Relaxed structures from a DFT study of one added water molecule (whole or as two hydroxyls) in amorphous In-Ga-Zn oxide (In:Ga:Zn = 1:1:4)

They can include metastable forms and reference structures, such as a clean host or a free molecule. Learned potentials proposed many of the starting structures, and made any amorphous part.

A periodic cell (Ga12In12O84Zn48), relaxed in r2SCAN:
156
Lattice="12.5209 0 0 0 12.5209 0 0 0 12.5209" pbc="T T T"
Zn 11.913 8.089 0.161
O 8.752 8.996 0.205
Zn 7.758 10.616 0.2
Zn 11.132 2.093 0.257
Ga 7.537 7.638 0.268
O 3.054 3.608 0.462
In 9.827 5.266 0.605
O 5.886 8.407 0.583
O 5.269 1.011 0.68
Ga 3.675 1.887 0.851
O 8.431 3.694 0.899
O 0.382 2.665 1.149
In 2.086 9.41 1.069
In 1.02 0.526 1.34
O 0.831 5.419 1.333
O 8.128 6.388 1.481
In 6.576 4.545 1.851
O 12.439 8.598 1.94
O 11.044 11.345 1.919
In 9.3 0.006 1.993
O 1.911 11.231 2.03
O 7.506 11.234 2.009
Zn 6.321 0.287 2.098
O 10.433 1.787 2.058
Ga 12.423 4.138 2.24
O 2.821 1.355 2.432
O 2.866 8.021 2.418
In 4.947 7.997 2.377
O 10.7 4.806 2.528
Zn 1.142 6.945 2.479
O 5.246 6.003 2.696
Zn 9.003 3.053 2.806
Ga 11.368 9.827 2.848
O 7.85 1.26 2.926
O 4.988 3.332 3.001
Zn 3.227 11.986 3.192
Zn 7.925 6.703 3.405
O 0.43 0.656 3.542
Zn 7.865 9.971 3.453
O 7.782 4.578 3.585
O 6.716 8.311 3.611
O 9.746 9.486 3.646
O 5.008 0.111 3.657
Zn 4.116 4.955 3.733
Zn 11.39 1.766 3.837
Zn 1.843 2.127 3.892
O 0.356 3.36 3.875
Ga 4.966 1.912 4.121
Zn 10.707 5.953 4.146
O 0.167 6.505 4.161
O 12.462 10.064 4.343
O 9.779 2.221 4.746
Ga 0.615 11.725 4.696
Zn 8.225 0.905 4.821
O 9.212 7.02 4.809
O 4.697 9.775 4.944
O 7.569 11.236 4.966
O 2.701 5.056 5.078
Zn 0.291 8.255 5.051
Zn 5.655 11.444 5.148
O 2.454 11.743 5.104
Zn 6.915 4.012 5.189
O 6.42 2.096 5.275
O 3.413 2.222 5.261
Zn 5.982 8.522 5.447
Zn 10.062 8.865 5.388
In 0.546 4.688 5.491
O 10.991 4.94 5.867
O 5.218 4.777 5.964
Zn 3.071 9.93 5.954
O 12.181 12.424 6.098
O 1.811 8.496 6.187
Zn 9.833 3.412 6.262
Ga 3.567 3.85 6.251
Zn 8.459 6.34 6.441
Zn 2.542 6.713 6.401
Zn 3.2 0.526 6.461
O 11.397 8.04 6.463
O 8.114 4.455 6.627
O 5.108 0.075 6.761
O 8.178 0.608 6.823
O 6.806 7.489 6.825
Zn 8.153 11.122 6.839
O 0.786 3.112 6.91
Ga 6.46 1.323 6.994
O 9.955 10.329 7.063
O 0.975 5.892 7.263
Ga 5.535 6.115 7.267
O 4.126 7.249 7.262
Zn 0.346 1.339 7.36
Ga 11.503 11.335 7.456
In 11.297 6.214 7.556
O 3.485 10.414 7.846
Zn 0.729 8.396 7.931
O 3.286 3.94 8.022
O 2.17 0.709 8.077
O 9.739 2.784 8.128
O 9.297 6.731 8.149
O 6.714 10.527 8.051
Zn 9.609 0.898 8.229
O 0.273 10.288 8.152
O 6.326 2.521 8.3
Zn 10.165 8.707 8.332
Zn 7.891 3.637 8.411
Zn 5.01 11.464 8.472
O 11.572 0.374 8.574
Zn 6.908 8.608 8.567
Zn 1.906 11.289 8.564
In 1.223 4.226 8.725
Zn 3.748 8.62 8.661
O 6.085 5.445 8.881
Zn 5.013 3.754 8.975
O 11.658 4.832 9.087
O 11.729 7.735 9.144
O 2.017 8.364 9.455
O 8.646 9.029 9.541
O 8.953 12.177 9.514
Zn 8.363 6.145 9.699
O 5.355 8.501 9.785
Zn 7.726 10.777 9.779
In 2.854 1.529 10.025
In 10.466 3.484 10.037
O 4.342 12.476 10.067
O 1.016 2.586 10.227
O 8.507 4.26 10.213
Zn 12.398 0.498 10.407
O 1.344 11.507 10.423
O 4.211 3.034 10.534
Zn 11.937 6.281 10.49
Zn 5.598 6.647 10.498
Zn 0.665 9.581 10.466
O 1.227 5.437 10.616
Zn 2.323 7.069 10.91
Ga 8.899 0.645 11.041
O 10.435 1.655 10.954
Zn 9.748 8.645 11.113
O 7.34 1.538 11.186
O 3.951 6.095 11.244
O 7.399 6.819 11.157
O 6.517 11.005 11.295
Zn 5.78 0.411 11.372
O 11.419 9.659 11.436
Zn 5.236 9.48 11.537
Zn 3.01 11.622 11.488
Zn 7.457 3.368 11.697
Ga 4.233 4.386 11.818
O 10.629 6.853 11.87
O 11.244 4.069 11.999
O 1.247 8.278 12.047
In 1.052 3.966 12.112
O 2.575 0.898 12.192
O 12.171 0.299 12.337
O 3.625 10.088 12.342
O 5.943 4.34 12.429
O 9.226 12.023 12.448
Zn 11.082 11.212 12.454

A periodic cell (Ga12H2In12O85Zn48), relaxed in r2SCAN:
159
Lattice="12.5209 0 0 0 12.5209 0 0 0 12.5209" pbc="T T T"
Ga 7.61 7.593 0.227
O 8.836 8.943 0.22
Zn 11.168 2.115 0.29
Zn 7.806 10.541 0.255
Zn 12.219 7.421 0.426
O 3.17 3.637 0.462
In 9.917 5.204 0.559
O 5.981 8.399 0.593
O 5.295 0.748 0.675
O 8.527 3.594 0.792
Ga 3.862 1.858 0.973
O 0.495 5.657 1.076
In 2.06 9.385 1.102
O 0.486 2.771 1.207
In 1.118 0.571 1.362
O 8.206 6.285 1.384
In 6.677 4.343 1.647
O 0.003 8.544 2.006
O 10.947 11.195 1.956
In 9.311 12.5 1.996
Zn 6.344 0.133 2.128
O 10.462 1.729 2.059
Zn 3.778 4.586 2.125
O 7.584 11.111 2.11
O 1.909 11.209 2.056
Ga 0.133 4.262 2.318
O 5.241 5.767 2.283
In 4.966 7.805 2.3
O 2.919 7.957 2.361
O 2.856 1.331 2.503
O 5.01 2.959 2.472
O 10.765 4.708 2.498
Zn 1.351 6.807 2.625
Zn 9.16 3.12 2.745
Ga 11.342 9.673 2.824
O 7.849 1.189 2.911
O 2.099 4.867 2.922
Zn 7.726 6.449 3.271
Zn 3.223 11.906 3.254
Zn 7.863 9.737 3.422
O 0.415 0.639 3.537
O 7.715 4.451 3.488
O 6.669 8.077 3.555
O 5.027 0.048 3.685
Zn 11.412 1.812 3.823
O 9.758 9.209 3.756
Zn 1.802 2.177 3.886
H 2.318 4.986 3.909
Ga 4.909 1.9 3.975
O 0.244 3.326 3.985
Zn 10.757 5.853 4.078
O 0.126 6.499 4.183
H 9.388 7.812 4.329
O 12.235 10.101 4.47
O 9.145 6.864 4.586
O 9.8 2.389 4.692
Ga 0.559 11.749 4.736
Zn 8.219 1.266 4.772
O 4.58 9.7 4.873
O 2.398 11.734 5.129
O 6.33 2.189 5.17
O 3.433 2.3 5.17
Zn 6.839 4.12 5.16
Zn 0.189 8.183 5.15
O 7.311 10.395 5.219
Zn 5.578 11.348 5.155
O 2.528 5.153 5.328
Zn 6.117 8.685 5.415
Zn 10.417 9.657 5.513
In 0.483 4.67 5.618
O 10.944 5.03 5.883
O 5.244 4.857 6.001
Zn 3.043 9.885 5.973
O 12.154 12.473 6.148
Ga 3.623 3.95 6.155
O 1.721 8.509 6.236
Zn 9.828 3.501 6.264
Zn 3.183 0.565 6.419
Zn 8.446 6.463 6.411
O 11.174 8.122 6.441
O 8.114 4.553 6.54
Zn 2.509 6.744 6.498
O 8.088 0.554 6.604
O 5.082 0.059 6.712
O 6.789 7.534 6.845
Ga 6.393 1.345 6.873
Zn 8.045 11.095 6.881
O 0.62 3.147 7.036
O 9.966 10.564 7.156
Ga 5.519 6.18 7.293
Zn 0.358 1.357 7.422
O 0.888 5.981 7.376
O 4.062 7.232 7.432
In 11.268 6.28 7.576
Ga 11.557 11.46 7.616
O 3.499 10.416 7.844
O 3.257 3.899 7.932
Zn 0.763 8.424 8.033
O 2.187 0.721 8.057
O 9.662 2.751 8.052
O 9.273 6.762 8.124
Zn 9.487 0.89 8.154
O 6.353 2.52 8.201
O 0.312 10.333 8.161
O 6.699 10.554 8.174
Zn 7.837 3.758 8.332
Zn 10.161 8.753 8.322
Zn 5.005 11.484 8.488
Zn 6.938 8.615 8.605
Zn 1.951 11.3 8.6
O 11.569 0.475 8.665
In 1.245 4.26 8.74
Zn 3.782 8.67 8.735
Zn 4.971 3.699 8.845
O 6.085 5.389 8.86
O 11.617 4.842 9.093
O 11.722 7.771 9.137
O 2.041 8.463 9.545
O 8.931 12.178 9.455
O 8.704 9.009 9.588
Zn 8.44 6.181 9.712
O 5.392 8.483 9.83
Zn 7.78 10.728 9.857
In 10.488 3.395 9.953
In 2.805 1.453 10.059
O 8.567 4.264 10.124
O 4.354 12.453 10.089
O 1.021 2.606 10.265
O 4.149 2.999 10.414
Zn 11.948 6.296 10.434
Zn 12.376 0.489 10.492
Zn 5.625 6.605 10.46
O 1.426 11.642 10.454
O 1.25 5.463 10.592
Zn 0.703 9.633 10.573
Zn 2.358 7.092 10.924
Ga 8.932 0.593 11.027
O 10.454 1.614 10.971
O 7.363 1.478 11.124
O 7.413 6.768 11.139
O 3.973 6.082 11.244
Zn 9.964 8.687 11.187
O 11.437 9.911 11.216
Zn 5.832 0.33 11.357
O 6.567 10.947 11.358
Zn 7.545 3.319 11.526
Zn 5.256 9.449 11.581
Zn 3.084 11.648 11.591
Ga 4.274 4.331 11.654
O 11.258 3.987 11.93
O 10.697 6.831 11.866
In 0.984 3.968 12.05
O 1.231 8.251 12.074
O 5.99 4.203 12.234
O 2.668 0.948 12.281
O 3.605 10.031 12.344
O 12.195 0.338 12.445
Zn 11.124 11.205 12.509
O 9.223 11.997 12.46

A periodic cell (Ga12H2In12O85Zn48), relaxed in HSE06:
159
Lattice="12.5209 0 0 0 12.5209 0 0 0 12.5209" pbc="T T T"
Zn 11.124 11.201 0.012
Ga 7.611 7.585 0.205
O 8.824 8.938 0.197
Zn 11.177 2.115 0.285
Zn 7.814 10.543 0.256
Zn 12.23 7.435 0.442
O 3.178 3.628 0.457
In 9.928 5.205 0.57
O 5.983 8.383 0.58
O 5.293 0.754 0.678
O 8.527 3.615 0.8
Ga 3.86 1.855 0.97
O 0.507 5.66 1.078
In 2.091 9.39 1.111
O 0.491 2.783 1.199
In 1.128 0.575 1.35
O 8.217 6.292 1.368
In 6.674 4.346 1.648
O 10.454 1.726 2.048
O 0.008 8.556 2.023
O 1.914 11.217 2.033
O 10.922 11.192 1.976
In 9.307 12.504 1.986
Zn 6.341 0.133 2.135
Zn 3.776 4.569 2.124
O 7.588 11.116 2.106
Ga 0.142 4.274 2.312
O 5.238 5.759 2.266
In 4.976 7.783 2.272
O 2.942 7.969 2.362
O 2.848 1.333 2.492
O 5.007 2.955 2.483
O 10.778 4.718 2.494
Zn 1.359 6.819 2.631
Zn 9.148 3.115 2.737
Ga 11.343 9.676 2.835
O 7.859 1.178 2.91
O 2.106 4.886 2.927
Zn 7.74 6.459 3.251
Zn 3.204 11.916 3.261
Zn 7.867 9.74 3.42
O 0.417 0.639 3.53
O 7.698 4.458 3.479
O 6.658 8.077 3.536
O 5.017 0.054 3.683
Zn 11.417 1.832 3.794
O 9.761 9.2 3.758
Zn 1.799 2.173 3.881
H 2.316 4.994 3.908
Ga 4.903 1.899 3.979
O 0.252 3.34 3.978
Zn 10.771 5.855 4.084
O 0.133 6.505 4.192
H 9.391 7.802 4.332
O 12.23 10.112 4.477
O 9.146 6.86 4.58
O 9.804 2.394 4.684
Ga 0.549 11.761 4.739
Zn 8.225 1.279 4.773
O 4.569 9.705 4.896
O 2.384 11.741 5.132
O 6.327 2.185 5.166
O 3.431 2.302 5.171
Zn 6.829 4.118 5.157
Zn 0.184 8.183 5.17
O 7.302 10.399 5.211
Zn 5.563 11.347 5.152
O 2.516 5.144 5.333
Zn 6.115 8.687 5.394
Zn 10.422 9.654 5.513
In 0.483 4.662 5.626
O 10.956 5.034 5.891
O 5.233 4.859 6
Zn 3.033 9.881 5.989
Ga 3.616 3.952 6.155
O 12.156 12.486 6.151
Zn 9.833 3.505 6.259
O 1.715 8.501 6.252
Zn 3.18 0.563 6.429
Zn 8.441 6.453 6.412
O 8.112 4.542 6.53
Zn 2.497 6.736 6.506
O 11.165 8.118 6.454
O 8.081 0.558 6.601
O 5.08 0.064 6.712
O 6.783 7.532 6.834
Ga 6.389 1.344 6.864
Zn 8.038 11.1 6.87
O 0.617 3.149 7.043
O 9.967 10.581 7.142
Ga 5.512 6.187 7.283
Zn 0.364 1.358 7.444
O 0.877 5.965 7.381
O 4.055 7.229 7.428
In 11.271 6.271 7.586
Ga 11.559 11.461 7.603
O 3.249 3.903 7.927
O 3.492 10.419 7.858
O 9.673 2.744 8.05
O 2.194 0.726 8.075
O 9.277 6.74 8.118
Zn 0.752 8.433 8.052
O 0.312 10.34 8.144
Zn 9.493 0.884 8.152
O 6.342 2.519 8.184
O 6.701 10.564 8.174
Zn 7.848 3.721 8.315
Zn 10.155 8.735 8.305
Zn 4.999 11.487 8.488
Zn 6.925 8.627 8.598
Zn 1.942 11.304 8.611
O 11.573 0.46 8.668
In 1.241 4.259 8.741
Zn 3.766 8.663 8.733
Zn 4.971 3.714 8.832
O 6.076 5.405 8.849
O 11.611 4.828 9.098
O 11.71 7.756 9.137
O 8.932 12.188 9.464
O 2.033 8.451 9.557
O 8.707 9.006 9.571
Zn 8.416 6.15 9.693
O 5.382 8.492 9.825
Zn 7.793 10.728 9.848
In 10.479 3.394 9.954
In 2.826 1.475 10.064
O 8.56 4.242 10.11
O 4.351 12.467 10.094
O 1.055 2.624 10.266
O 4.162 3.012 10.407
Zn 11.936 6.282 10.437
Zn 5.613 6.616 10.449
Zn 12.379 0.45 10.497
O 1.42 11.614 10.469
O 1.242 5.456 10.595
Zn 0.719 9.623 10.611
Zn 2.352 7.078 10.938
Ga 8.941 0.596 11.031
O 10.458 1.619 10.966
O 7.377 1.476 11.136
O 7.407 6.767 11.12
Zn 9.969 8.682 11.18
O 3.974 6.072 11.251
O 11.45 9.892 11.256
Zn 5.844 0.33 11.365
O 6.58 10.95 11.354
Zn 7.548 3.317 11.537
Zn 5.264 9.46 11.584
Zn 3.089 11.654 11.582
Ga 4.282 4.328 11.659
O 11.252 3.99 11.928
O 10.711 6.824 11.888
In 0.973 3.97 12.043
O 1.256 8.255 12.104
O 5.989 4.188 12.25
O 2.667 0.952 12.275
O 3.612 10.044 12.349
O 12.2 0.335 12.454
O 9.229 12.003 12.463

A periodic cell (Ga12In12O84Zn48), relaxed in HSE06:
156
Lattice="12.5209 0 0 0 12.5209 0 0 0 12.5209" pbc="T T T"
Zn 11.152 2.106 0.242
Zn 11.916 8.106 0.167
O 8.722 8.988 0.227
Ga 7.504 7.631 0.271
Zn 7.77 10.628 0.257
O 3.062 3.596 0.441
In 9.834 5.278 0.587
O 5.864 8.395 0.61
O 5.282 1.002 0.71
Ga 3.692 1.886 0.858
O 8.439 3.714 0.889
O 0.393 2.681 1.142
In 2.113 9.416 1.068
In 1.047 0.534 1.326
O 0.844 5.424 1.322
O 8.138 6.371 1.448
In 6.554 4.55 1.832
O 12.427 8.6 1.949
O 11.047 11.356 1.93
In 9.33 0.023 2.002
O 1.923 11.241 2.002
Zn 6.346 0.292 2.128
O 10.444 1.802 2.051
O 7.555 11.247 2.083
Ga 12.434 4.159 2.228
O 2.838 1.346 2.433
O 2.86 8.023 2.401
In 4.927 7.971 2.412
O 10.706 4.822 2.513
Zn 1.137 6.962 2.469
O 5.156 5.955 2.6
Zn 9.062 3.136 2.755
Ga 11.39 9.842 2.856
O 7.896 1.251 2.962
O 4.979 3.301 2.991
Zn 3.23 11.975 3.202
Zn 7.944 6.657 3.382
Zn 7.889 9.853 3.393
O 0.446 0.665 3.534
O 6.721 8.21 3.516
O 7.743 4.577 3.561
Zn 4.044 4.916 3.65
O 5.041 0.102 3.683
O 9.778 9.519 3.659
Zn 11.434 1.817 3.802
Zn 1.857 2.128 3.883
O 0.386 3.388 3.859
Ga 4.966 1.905 4.131
Zn 10.733 5.988 4.154
O 0.182 6.513 4.161
O 12.491 10.076 4.336
O 9.866 2.387 4.73
Ga 0.623 11.738 4.694
Zn 8.291 1.264 4.839
O 9.206 7.024 4.801
O 4.607 9.669 4.809
O 2.699 5.041 5.066
Zn 0.28 8.265 5.073
Zn 5.568 11.347 5.133
O 2.456 11.751 5.098
Zn 6.882 4.085 5.197
O 7.303 10.437 5.221
O 6.418 2.145 5.281
O 3.426 2.226 5.263
Zn 6.198 8.709 5.389
Zn 10.026 8.882 5.404
In 0.552 4.689 5.496
O 11.023 4.996 5.878
Zn 3.083 9.873 5.928
O 5.211 4.81 5.989
O 12.182 12.424 6.09
Ga 3.583 3.865 6.24
O 1.797 8.473 6.212
Zn 9.869 3.507 6.307
Zn 2.54 6.702 6.412
Zn 3.201 0.519 6.458
Zn 8.442 6.392 6.46
O 11.376 8.051 6.461
O 8.116 4.491 6.616
O 5.114 0.045 6.722
O 8.161 0.527 6.67
O 6.779 7.523 6.849
O 0.734 3.112 6.912
Zn 8.119 11.054 6.871
Ga 6.458 1.284 6.958
O 9.958 10.344 7.081
O 0.973 5.869 7.269
Ga 5.529 6.159 7.276
Zn 0.35 1.327 7.364
O 4.06 7.179 7.392
Ga 11.51 11.335 7.445
In 11.316 6.239 7.567
O 3.483 10.408 7.823
O 3.266 3.883 8.002
Zn 0.741 8.412 7.957
O 2.179 0.71 8.079
O 9.701 2.76 8.113
O 0.275 10.299 8.142
Zn 9.591 0.877 8.191
O 9.312 6.738 8.157
O 6.699 10.572 8.157
O 6.336 2.477 8.265
Zn 10.169 8.712 8.346
Zn 7.863 3.65 8.388
Zn 4.986 11.47 8.483
O 11.556 0.368 8.564
Zn 6.888 8.641 8.584
Zn 1.906 11.287 8.557
In 1.211 4.212 8.713
Zn 3.737 8.63 8.687
Zn 5.014 3.733 8.932
O 6.092 5.424 8.865
O 11.641 4.816 9.076
O 11.737 7.726 9.144
O 2.008 8.391 9.492
O 8.902 12.22 9.502
O 8.656 9.039 9.561
Zn 8.357 6.147 9.701
O 5.346 8.509 9.812
Zn 7.734 10.779 9.84
In 2.868 1.542 10.022
In 10.447 3.477 10.019
O 4.341 12.495 10.076
O 1.036 2.583 10.22
O 8.507 4.257 10.19
Zn 12.413 0.506 10.399
O 1.343 11.518 10.417
O 4.221 3.039 10.51
Zn 11.926 6.26 10.486
Zn 5.587 6.643 10.472
Zn 0.678 9.594 10.503
O 1.218 5.42 10.607
O 10.436 1.662 10.945
Zn 2.311 7.06 10.919
Ga 8.902 0.658 11.043
Zn 9.739 8.652 11.147
O 7.346 1.542 11.208
O 3.946 6.081 11.232
O 7.386 6.828 11.152
Zn 5.79 0.41 11.394
O 6.528 11.012 11.36
O 11.415 9.671 11.454
Zn 3.012 11.637 11.476
Zn 5.243 9.48 11.572
Zn 7.465 3.376 11.69
Ga 4.238 4.38 11.801
O 10.637 6.856 11.875
O 11.239 4.077 11.982
In 1.062 3.969 12.106
O 1.252 8.284 12.072
O 2.591 0.91 12.196
O 12.186 0.314 12.341
O 3.613 10.101 12.328
O 5.937 4.314 12.426
Zn 11.09 11.233 12.47
O 9.227 12.045 12.461

A periodic cell (Ga12In12O84Zn48), relaxed in r2SCAN:
156
Lattice="12.5209 0 0 0 12.5209 0 0 0 12.5209" pbc="T T T"
Zn 11.133 2.119 0.278
Ga 7.478 7.656 0.312
O 8.747 8.961 0.318
Zn 7.8 10.614 0.288
Zn 12.265 7.286 0.538
O 3.098 3.707 0.595
In 9.765 5.254 0.564
O 5.33 0.811 0.715
O 5.848 8.44 0.67
O 8.428 3.66 0.862
Ga 3.878 1.886 1.031
In 2 9.394 1.028
O 0.421 2.792 1.171
In 1.111 0.592 1.349
O 0.77 5.645 1.388
O 8.076 6.344 1.481
In 6.616 4.551 1.751
O 11.094 11.329 1.914
O 12.518 8.579 1.977
O 1.947 11.245 1.978
In 9.377 12.516 2.038
O 10.454 1.824 2.078
O 7.617 11.186 2.14
Zn 6.398 0.207 2.157
Ga 12.406 4.256 2.232
Zn 3.706 4.615 2.194
O 5.051 5.849 2.434
O 2.871 8.049 2.398
O 2.841 1.345 2.515
O 10.667 4.88 2.51
In 4.925 7.917 2.478
O 4.956 3.029 2.554
Zn 9.043 3.109 2.783
Zn 1.293 7.02 2.791
Ga 11.408 9.8 2.831
O 7.915 1.233 2.972
Zn 3.249 11.931 3.208
Zn 7.963 6.612 3.434
Zn 7.909 9.775 3.432
O 0.432 0.71 3.568
O 7.721 4.548 3.552
O 6.707 8.125 3.587
O 5.055 0.08 3.686
O 9.809 9.475 3.677
Zn 11.429 1.865 3.841
O 0.356 3.449 3.849
Zn 1.824 2.174 3.927
Ga 4.948 1.923 4.027
Zn 10.687 6.015 4.177
O 0.106 6.573 4.237
O 12.495 10.096 4.32
O 9.845 2.424 4.745
Ga 0.62 11.755 4.703
Zn 8.277 1.273 4.847
O 4.623 9.668 4.83
O 9.185 7.059 4.863
O 2.56 5.176 5.066
Zn 0.242 8.335 5.114
Zn 5.604 11.347 5.136
O 2.464 11.761 5.086
O 6.37 2.205 5.215
O 3.45 2.324 5.168
Zn 6.862 4.151 5.214
O 7.325 10.397 5.252
In 0.528 4.728 5.538
Zn 6.184 8.694 5.459
Zn 10.025 8.93 5.47
O 10.978 5.031 5.893
O 5.252 4.895 6.007
Zn 3.103 9.925 5.956
Ga 3.604 4.033 6.057
O 12.162 12.38 6.117
O 1.815 8.514 6.183
Zn 9.852 3.526 6.342
Zn 3.221 0.594 6.385
Zn 2.553 6.723 6.358
Zn 8.417 6.424 6.517
O 11.394 8.12 6.544
O 8.104 4.524 6.639
O 5.107 0.051 6.701
O 8.111 0.548 6.657
Ga 6.408 1.342 6.918
O 0.564 3.142 6.945
O 6.772 7.542 6.931
Zn 8.095 11.065 6.915
O 9.934 10.339 7.144
Zn 0.314 1.326 7.337
O 0.937 5.971 7.335
Ga 5.492 6.186 7.335
O 4.024 7.219 7.433
Ga 11.504 11.327 7.519
In 11.302 6.277 7.59
O 3.22 3.955 7.838
O 2.164 0.761 7.945
Zn 0.776 8.409 7.899
O 3.47 10.431 7.861
O 9.618 2.767 8.126
Zn 9.535 0.879 8.179
O 9.318 6.781 8.206
O 6.695 10.563 8.2
O 6.286 2.513 8.253
O 0.281 10.296 8.251
Zn 7.777 3.745 8.425
Zn 10.139 8.758 8.47
Zn 4.992 11.5 8.498
O 11.5 0.399 8.559
Zn 1.896 11.331 8.587
In 1.226 4.236 8.679
Zn 6.887 8.639 8.651
Zn 3.736 8.667 8.727
Zn 4.872 3.695 8.842
O 6.03 5.374 8.905
O 11.621 4.853 9.104
O 11.743 7.787 9.256
O 1.987 8.372 9.495
O 8.893 12.186 9.491
O 8.641 8.974 9.711
Zn 8.427 6.251 9.791
O 5.337 8.485 9.864
Zn 7.752 10.734 9.898
In 2.737 1.417 10.005
In 10.436 3.46 9.989
O 4.391 12.509 10.085
O 0.934 2.609 10.203
O 8.518 4.315 10.212
O 1.531 12.091 10.33
Zn 12.332 0.61 10.404
O 3.941 3.107 10.417
Zn 0.406 9.193 10.42
Zn 11.925 6.242 10.504
Zn 5.604 6.612 10.478
O 1.237 5.414 10.629
Zn 2.358 7.049 10.903
Ga 8.912 0.623 11.04
O 10.442 1.65 10.953
O 7.352 1.519 11.159
O 11.373 9.915 11.222
O 3.969 6.11 11.316
O 7.371 6.737 11.254
Zn 9.903 8.692 11.331
Zn 5.82 0.358 11.383
O 6.535 10.96 11.406
Zn 7.468 3.349 11.619
Zn 5.199 9.478 11.611
Zn 3.038 11.729 11.588
Ga 4.207 4.358 11.716
In 1.008 3.863 11.999
O 11.229 4.063 11.989
O 10.703 6.837 11.971
O 1.178 8.136 12.063
O 3.483 10.049 12.22
O 2.689 1.041 12.327
O 12.21 0.404 12.394
O 5.888 4.165 12.368
Zn 11.167 11.277 12.462
O 9.239 12.044 12.485

A periodic cell (Ga12H2In12O85Zn48), relaxed in r2SCAN:
159
Lattice="12.5209 0 0 0 12.5209 0 0 0 12.5209" pbc="T T T"
Ga 7.534 7.626 0.239
Zn 11.904 8.123 0.178
O 8.791 8.948 0.177
Zn 7.829 10.583 0.233
Zn 11.1 2.145 0.261
O 3.106 3.661 0.482
In 9.805 5.287 0.545
O 5.906 8.411 0.616
O 5.214 0.687 0.681
O 8.435 3.688 0.849
Ga 3.885 1.924 1.061
O 0.394 2.78 1.129
In 2.137 9.446 1.109
In 1.063 0.61 1.396
O 8.09 6.343 1.431
In 6.447 4.425 1.731
O 1.289 5.424 1.755
O 11.081 11.365 1.939
O 10.39 1.821 2.035
Zn 3.139 4.983 2.001
O 12.386 8.619 1.971
O 1.944 11.278 2.013
In 9.333 12.494 2.02
Zn 6.331 0.134 2.106
O 7.585 11.143 2.075
Ga 12.482 4.23 2.238
O 4.838 5.724 2.222
In 4.935 7.777 2.335
O 10.858 5.098 2.395
O 2.788 1.396 2.516
O 5.05 2.859 2.465
O 2.861 8.06 2.487
Zn 1.01 7.135 2.639
Zn 8.902 3.021 2.715
O 7.851 1.177 2.939
Ga 11.36 9.856 2.895
Zn 3.202 11.996 3.273
Zn 7.938 6.565 3.357
Zn 7.805 9.744 3.39
O 0.399 0.7 3.546
O 7.622 4.524 3.483
O 6.628 8.066 3.545
O 9.723 9.526 3.645
O 5.05 0.011 3.68
Zn 11.38 1.836 3.802
Zn 1.907 2.404 3.917
O 0.183 3.365 3.855
Ga 4.993 1.86 3.993
H 3.077 7.561 4.144
Zn 10.73 6.068 4.151
O 0.138 6.664 4.311
O 12.467 10.11 4.362
H 3.19 6.009 4.508
O 2.524 4.514 4.603
O 9.77 2.422 4.669
Ga 0.582 11.796 4.713
Zn 8.241 1.249 4.822
O 3.435 6.93 4.814
O 9.145 7.024 4.783
O 4.532 9.691 4.957
O 2.414 11.775 5.143
O 3.55 2.144 5.215
O 6.39 2.187 5.204
Zn 6.807 4.151 5.173
O 7.27 10.338 5.217
Zn 5.556 11.323 5.178
Zn 0.197 8.384 5.262
Zn 6.073 8.64 5.404
Zn 9.913 8.918 5.402
In 0.555 4.708 5.461
O 10.996 5.016 5.844
Ga 3.599 3.908 5.974
O 5.184 4.891 5.973
Zn 3.021 9.997 6.053
O 12.144 12.417 6.143
Zn 9.824 3.533 6.253
Zn 3.197 0.585 6.449
Zn 8.385 6.407 6.452
O 11.213 8.106 6.531
O 1.653 8.698 6.454
O 8.101 0.531 6.642
O 8.074 4.502 6.572
Zn 2.501 6.967 6.64
O 5.101 0.04 6.739
Zn 8.068 11.053 6.843
Ga 6.402 1.332 6.906
O 0.639 3.118 6.896
O 6.71 7.509 6.877
O 9.91 10.404 7.08
O 0.994 5.897 7.214
Ga 5.444 6.159 7.324
Zn 0.301 1.346 7.359
Ga 11.445 11.382 7.529
In 11.314 6.226 7.555
O 3.995 7.136 7.746
O 3.238 3.944 7.755
O 3.463 10.453 7.946
O 2.152 0.725 8.06
O 9.64 2.781 8.059
O 9.29 6.698 8.138
Zn 9.51 0.902 8.155
Zn 0.675 8.511 8.174
O 6.684 10.565 8.156
O 6.3 2.494 8.251
Zn 10.145 8.7 8.283
Zn 7.792 3.735 8.372
O 0.169 10.384 8.377
Zn 5.003 11.51 8.512
O 11.507 0.449 8.595
In 1.278 4.204 8.629
Zn 6.868 8.633 8.569
Zn 1.87 11.333 8.613
Zn 4.892 3.707 8.777
O 6.075 5.356 8.875
Zn 3.75 8.726 8.853
O 11.707 4.799 9.053
O 11.708 7.672 9.169
O 8.672 9.009 9.54
O 8.928 12.199 9.478
O 2.002 8.479 9.639
Zn 8.393 6.183 9.71
Zn 7.761 10.753 9.814
In 10.47 3.45 9.939
O 5.402 8.517 9.877
In 2.808 1.431 10.041
O 4.375 12.508 10.109
O 0.945 2.499 10.163
O 8.547 4.271 10.165
O 3.89 3.192 10.322
Zn 12.366 0.568 10.416
Zn 5.592 6.618 10.438
Zn 11.958 6.199 10.504
O 1.432 11.676 10.506
O 1.277 5.374 10.627
Zn 0.773 9.734 10.641
Ga 8.919 0.625 11.033
O 10.426 1.676 10.962
Zn 2.312 7.066 10.977
Zn 9.821 8.664 11.086
O 7.358 1.506 11.196
O 7.384 6.745 11.167
O 3.97 6.149 11.329
O 6.582 10.973 11.345
Zn 5.841 0.343 11.389
O 11.48 9.712 11.479
Zn 7.524 3.356 11.598
Zn 5.265 9.494 11.598
Ga 4.22 4.379 11.674
Zn 3.095 11.765 11.692
In 1.062 3.742 11.925
O 11.277 4.1 11.935
O 10.668 6.866 11.855
O 1.264 8.243 12.175
O 2.648 1.066 12.29
O 5.906 4.135 12.276
O 3.606 10.093 12.307
O 12.202 0.394 12.384
Zn 11.15 11.279 12.483
O 9.261 12.019 12.456
